Relaxed point defects in Zr3GeO8 (P-43m)

Each is one defect in a periodic cell, named by the atoms that it adds and removes. Nearby atoms may have rearranged, and its site needn't be the most stable one. Unless it was free, the lattice is the bulk crystal's, which may come from another functional.

One O vacancy (Ge8O63Zr24, charge +1, atomic moments summing to 0.5 μB), loosely relaxed in r2SCAN:
95
Lattice="10.1326 0 0 0 10.1326 0 0 0 10.1326" pbc="T T T"
Ge 5.057 5.058 0.01
O 1.037 1.038 1.034
O 6.087 1.046 1.043
O 9.111 4.023 1.038
O 1.045 6.087 1.042
O 6.103 6.104 1.031
O 4.023 9.112 1.039
O 9.094 9.094 1.033
O 4.049 4.05 1.129
O 3.537 1.542 1.54
O 8.617 1.515 1.512
O 1.541 3.539 1.539
O 6.616 3.539 1.501
O 3.538 6.617 1.501
O 8.61 6.583 1.512
O 1.514 8.618 1.511
O 6.582 8.611 1.512
Zr 5.118 2.495 2.492
Zr 10.129 2.525 2.523
Zr 2.493 5.119 2.492
Zr 7.602 5.07 2.516
Zr 5.07 7.603 2.516
Zr 10.121 7.612 2.527
Zr 2.525 10.129 2.522
Zr 7.612 10.121 2.527
O 1.541 1.542 3.534
O 6.616 1.504 3.536
O 1.502 6.617 3.536
O 8.617 3.557 3.554
O 6.56 6.561 3.556
O 3.556 8.618 3.554
O 8.608 8.609 3.55
O 9.111 1.041 4.02
O 4.048 1.13 4.048
O 1.129 4.049 4.048
O 5.982 3.97 3.968
O 3.968 5.984 3.97
O 9.099 6.094 4.019
O 1.041 9.112 4.019
O 6.094 9.101 4.018
Ge 5.058 0.012 5.056
Zr 2.492 2.492 5.117
Zr 7.602 2.519 5.068
Ge 0.012 5.058 5.055
Ge 5.054 5.055 5.054
Zr 2.52 7.601 5.067
Zr 7.592 7.592 5.063
Ge 10.128 10.128 5.061
O 3.969 3.971 5.985
O 1.047 1.046 6.081
O 6.104 1.033 6.1
O 9.099 4.023 6.092
O 1.033 6.104 6.1
O 6.088 6.089 6.086
O 4.022 9.1 6.092
O 9.094 9.095 6.101
O 3.539 1.502 6.616
O 8.611 1.515 6.58
O 1.502 3.539 6.615
O 6.559 3.56 6.558
O 3.559 6.56 6.559
O 8.6 6.584 6.581
O 1.515 8.611 6.579
O 6.583 8.601 6.58
Zr 5.07 2.519 7.601
Zr 10.12 2.531 7.609
Zr 2.52 5.069 7.6
Zr 7.593 5.066 7.589
Zr 5.066 7.593 7.589
Zr 10.123 7.595 7.592
Zr 2.531 10.119 7.609
Zr 7.595 10.123 7.592
O 1.513 1.513 8.615
O 6.582 1.515 8.608
O 3.556 3.556 8.617
O 8.608 3.553 8.607
O 1.514 6.582 8.607
O 6.583 6.584 8.597
O 3.553 8.609 8.607
O 8.61 8.61 8.607
O 4.022 1.04 9.111
O 9.093 1.035 9.092
O 1.04 4.021 9.109
O 6.094 4.022 9.098
O 4.021 6.094 9.098
O 9.094 6.103 9.091
O 1.035 9.093 9.091
O 6.103 9.094 9.091
Ge 0 -0.001 10.129
Zr 2.524 2.524 10.127
Zr 7.611 2.53 10.118
Ge 10.128 5.064 10.125
Zr 2.53 7.611 10.118
Zr 7.595 7.595 10.119
Ge 5.065 10.128 10.125
